Relaxed structures: P42/mnm FeF2(110) on Pmn21 Cu2CdSiS4(110)

3 cells of FeF2(110) on 1 of Cu2CdSiS4(110), with [1-10] along [001]; the film is strained by −0.6% and −4.7% in the plane and +1.2% along its normal. The learned potential PET-MAD placed the film on the substrate, for up to three pairs of terminations. DFT then relaxed up to 6 Å on each side of the interface, with the rest of the substrate held and the rest of the film rigid, and the same atoms of each slab alone.

The interface (10 Cd, 20 Cu, 84 F, 42 Fe, 40 S and 10 Si atoms), relaxed in r2SCAN+rVV10:
206
Lattice="6.2235 0 0 0 9.9296 0 0 0 60.48" pbc="T T F"
S 3.618 6.314 6.812
S 0.896 8.89 7.306
Cd 5.972 6.706 7.445
Cu 3 8.234 7.772
S 3.854 3.045 7.923
Si 3.15 4.959 8.405
S 0.994 4.838 8.523
Cu 5.929 3.002 8.612
S 4.173 9.624 9.038
Si 0.084 9.465 9.185
S 0.939 1.444 9.576
Cu 3.241 1.719 9.646
S 3.93 5.658 10.31
Cu 6.219 5.879 10.32
S 0.591 8.066 10.749
Cd 3.143 8.039 10.784
Cd 0.011 2.332 11.775
S 3.712 2.282 11.8
Cu 3.109 4.461 12.102
S 0.84 4.693 12.156
Cu 6.221 8.81 12.829
S 3.952 8.902 13.05
Si 3.154 0.931 13.365
S 1.022 0.811 13.506
S 4.133 5.447 13.895
Si 0.042 5.327 14.036
S 0.84 7.286 14.351
Cu 3.109 7.378 14.571
S 3.952 1.565 15.244
Cu 6.221 1.798 15.298
S 0.595 3.991 15.615
Cd 3.13 3.945 15.669
Cd 0.018 8.098 16.628
S 3.707 8.053 16.682
Cu 3.109 0.317 16.999
S 0.84 0.549 17.053
Cu 6.221 4.666 17.726
S 3.952 4.758 17.946
Si 3.154 6.716 18.261
S 1.022 6.597 18.402
S 4.133 1.303 18.791
Si 0.042 1.183 18.933
S 0.84 3.142 19.247
Cu 3.109 3.233 19.468
S 3.952 7.35 20.141
Cu 6.221 7.583 20.195
S 0.595 9.776 20.512
Cd 3.13 9.73 20.566
Cd 0.018 3.954 21.524
S 3.707 3.908 21.578
Cu 3.109 6.102 21.895
S 0.84 6.334 21.949
Cu 6.221 0.522 22.622
S 3.952 0.613 22.843
Si 3.154 2.572 23.158
S 1.022 2.452 23.299
S 4.133 7.088 23.688
Si 0.042 6.968 23.829
S 0.84 8.927 24.144
Cu 3.109 9.019 24.364
S 3.952 3.206 25.038
Cu 6.221 3.439 25.091
S 0.587 5.63 25.423
Cd 3.105 5.573 25.431
Cd 0.075 9.906 26.394
S 3.768 9.699 26.481
Cu 3.144 1.953 26.83
S 0.889 2.349 26.908
Cu 0.082 6.177 27.665
S 4.011 6.329 27.675
S 1.095 8.192 27.949
Si 3.227 8.263 28.019
S 4.159 3.105 28.554
Si 0.055 3.006 28.797
Cu 2.932 4.923 29.077
S 0.746 4.89 29.465
Cu 6.156 9.287 29.516
Cd 3.017 1.13 29.577
S 4.02 8.796 29.947
S 0.588 1.449 30.182
F 1.171 8.361 30.941
F 3.544 5.207 31.229
F 3.704 1.843 31.567
F 5.582 3.592 32.347
F 5.564 6.821 32.341
Fe 3.647 6.832 32.412
Fe 0.534 5.191 32.473
Fe 0.522 1.883 32.581
Fe 3.657 3.628 32.579
F 5.57 0.152 32.7
F 1.737 3.57 32.73
Fe 0.629 8.459 32.714
F 1.79 0.279 32.915
Fe 3.688 0.296 32.913
F 1.792 6.692 32.871
F 3.789 5.261 33.913
F 3.699 8.414 33.881
F 3.749 2.04 34.021
F 0.444 1.911 34.575
F 0.42 5.178 34.568
F 0.453 8.472 34.654
F 2.415 0.228 35.83
Fe 0.507 0.238 35.933
F 4.822 0.222 35.909
Fe 0.506 3.555 35.887
F 2.413 3.566 35.885
Fe 3.646 5.204 35.905
Fe 0.51 6.807 35.92
F 2.416 6.846 35.885
Fe 3.622 8.493 35.925
Fe 3.625 1.905 35.971
F 4.832 6.863 36.002
F 4.835 3.553 36.07
F 0.515 1.883 37.245
F 0.515 5.193 37.245
F 0.515 8.503 37.245
F 3.628 1.883 37.914
F 3.628 5.192 37.914
F 3.628 8.502 37.914
F 1.724 0.196 39.232
Fe 3.626 0.227 39.233
F 5.529 0.259 39.234
Fe 0.515 1.882 39.233
F 1.724 3.506 39.232
Fe 3.626 3.537 39.233
F 5.529 3.568 39.234
Fe 0.515 5.192 39.233
F 1.724 6.816 39.232
Fe 3.626 6.847 39.233
F 5.529 6.878 39.234
Fe 0.515 8.502 39.233
F 3.627 1.883 40.551
F 3.627 5.193 40.551
F 3.627 8.503 40.551
F 0.516 1.883 41.221
F 0.516 5.192 41.221
F 0.516 8.502 41.221
Fe 0.514 0.227 42.539
F 4.836 0.196 42.538
F 2.417 0.259 42.54
Fe 3.626 1.882 42.539
Fe 0.514 3.537 42.539
F 4.836 3.506 42.538
F 2.417 3.568 42.54
Fe 3.626 5.192 42.539
Fe 0.514 6.847 42.539
F 4.836 6.816 42.538
F 2.417 6.878 42.54
Fe 3.626 8.502 42.539
F 0.515 1.883 43.857
F 0.515 5.193 43.857
F 0.515 8.503 43.857
F 3.628 1.883 44.527
F 3.628 5.192 44.527
F 3.628 8.502 44.527
F 1.724 0.196 45.844
Fe 3.626 0.227 45.845
F 5.529 0.259 45.846
Fe 0.515 1.882 45.845
F 1.724 3.506 45.844
Fe 3.626 3.537 45.845
F 5.529 3.568 45.846
Fe 0.515 5.192 45.845
F 1.724 6.816 45.844
Fe 3.626 6.847 45.845
F 5.529 6.878 45.846
Fe 0.515 8.502 45.845
F 3.627 1.883 47.163
F 3.627 5.193 47.163
F 3.627 8.503 47.163
F 0.516 1.883 47.833
F 0.516 5.192 47.833
F 0.516 8.502 47.833
Fe 0.519 0.228 49.055
F 2.42 0.228 49.112
F 4.84 0.229 49.123
Fe 0.519 3.538 49.055
F 2.42 3.538 49.112
F 4.84 3.539 49.123
Fe 0.519 6.848 49.055
F 2.42 6.848 49.112
F 4.84 6.848 49.123
Fe 3.627 1.883 49.183
Fe 3.627 5.193 49.183
Fe 3.627 8.503 49.183
F 0.524 1.885 50.357
F 0.524 5.194 50.357
F 0.524 8.504 50.357
F 3.621 1.882 51.143
F 3.621 5.192 51.143
F 3.621 8.502 51.143
Fe 0.524 1.881 52.283
Fe 0.524 5.191 52.283
Fe 0.524 8.501 52.283
F 1.678 0.228 52.513
F 5.591 0.227 52.484
F 1.678 3.537 52.513
F 5.591 3.536 52.484
F 1.678 6.847 52.513
F 5.591 6.846 52.484
Fe 3.635 0.227 52.62
Fe 3.635 3.537 52.62
Fe 3.635 6.847 52.62
F 3.644 1.882 53.694
F 3.644 5.192 53.694
F 3.644 8.502 53.694

The strained slab of P42/mnm FeF2(110) alone (84 F and 42 Fe atoms), relaxed in r2SCAN+rVV10:
126
Lattice="6.2235 0 0 0 9.9296 0 0 0 35.84" pbc="T T F"
F 3.432 1.871 6.766
F 3.454 5.217 6.765
F 2.569 8.502 6.996
F 5.565 3.547 7.374
F 5.543 0.162 7.63
F 5.55 6.959 7.631
Fe 3.506 3.542 7.788
Fe 3.575 0.25 7.958
Fe 3.576 6.834 7.961
Fe 0.791 8.498 8.003
Fe 0.311 1.916 8.072
Fe 0.304 5.16 8.073
F 1.548 3.527 8.327
F 1.648 0.441 8.378
F 1.647 6.602 8.373
F 3.798 1.96 9.285
F 3.803 5.117 9.284
F 3.74 8.504 9.271
F 0.34 8.497 9.945
F 0.29 1.898 10.061
F 0.278 5.171 10.059
F 2.389 0.231 11.18
F 2.39 3.539 11.184
F 2.389 6.842 11.175
Fe 0.481 0.223 11.296
Fe 3.619 1.891 11.274
Fe 0.484 3.535 11.337
Fe 3.621 5.183 11.275
Fe 0.481 6.848 11.298
Fe 3.605 8.502 11.286
F 4.799 0.219 11.402
F 4.8 6.855 11.405
F 4.802 3.536 11.499
F 0.506 1.883 12.614
F 0.506 5.192 12.614
F 0.506 8.502 12.614
F 3.619 1.882 13.283
F 3.619 5.192 13.283
F 3.619 8.501 13.283
F 1.715 0.195 14.6
Fe 3.617 0.226 14.601
F 5.519 0.258 14.602
Fe 0.505 1.881 14.601
F 1.715 3.505 14.6
Fe 3.617 3.536 14.601
F 5.519 3.568 14.602
Fe 0.505 5.191 14.601
F 1.715 6.815 14.6
Fe 3.617 6.846 14.601
F 5.519 6.878 14.602
Fe 0.505 8.501 14.601
F 3.618 1.883 15.92
F 3.618 5.192 15.92
F 3.618 8.502 15.92
F 0.507 1.882 16.589
F 0.507 5.192 16.589
F 0.507 8.501 16.589
Fe 0.505 0.226 17.907
F 4.827 0.195 17.906
F 2.408 0.258 17.909
Fe 3.617 1.881 17.907
Fe 0.505 3.536 17.907
F 4.827 3.505 17.906
F 2.408 3.568 17.909
Fe 3.617 5.191 17.907
Fe 0.505 6.846 17.907
F 4.827 6.815 17.906
F 2.408 6.878 17.909
Fe 3.617 8.501 17.907
F 0.506 1.883 19.226
F 0.506 5.192 19.226
F 0.506 8.502 19.226
F 3.619 1.882 19.895
F 3.619 5.192 19.895
F 3.619 8.501 19.895
F 1.715 0.195 21.212
Fe 3.617 0.226 21.214
F 5.519 0.258 21.215
Fe 0.505 1.881 21.213
F 1.715 3.505 21.212
Fe 3.617 3.536 21.214
F 5.519 3.568 21.215
Fe 0.505 5.191 21.213
F 1.715 6.815 21.212
Fe 3.617 6.846 21.214
F 5.519 6.878 21.215
Fe 0.505 8.501 21.213
F 3.618 1.883 22.532
F 3.618 5.192 22.532
F 3.618 8.502 22.532
F 0.507 1.882 23.201
F 0.507 5.192 23.201
F 0.507 8.501 23.201
Fe 0.51 0.227 24.424
Fe 0.51 3.537 24.424
Fe 0.51 6.847 24.424
F 2.411 0.227 24.48
F 4.831 0.228 24.491
F 2.411 3.537 24.48
F 4.831 3.538 24.491
F 2.411 6.847 24.48
F 4.831 6.848 24.491
Fe 3.618 1.883 24.551
Fe 3.618 5.192 24.551
Fe 3.618 8.502 24.551
F 0.514 1.884 25.725
F 0.514 5.194 25.725
F 0.514 8.503 25.725
F 3.612 1.881 26.512
F 3.612 5.191 26.512
F 3.612 8.501 26.512
Fe 0.515 1.881 27.651
Fe 0.515 5.19 27.651
Fe 0.515 8.5 27.651
F 1.668 0.227 27.881
F 5.582 0.226 27.852
F 1.668 3.536 27.881
F 5.582 3.535 27.852
F 1.668 6.846 27.881
F 5.582 6.845 27.852
Fe 3.626 0.227 27.988
Fe 3.626 3.536 27.988
Fe 3.626 6.846 27.988
F 3.635 1.881 29.063
F 3.635 5.191 29.063
F 3.635 8.501 29.063
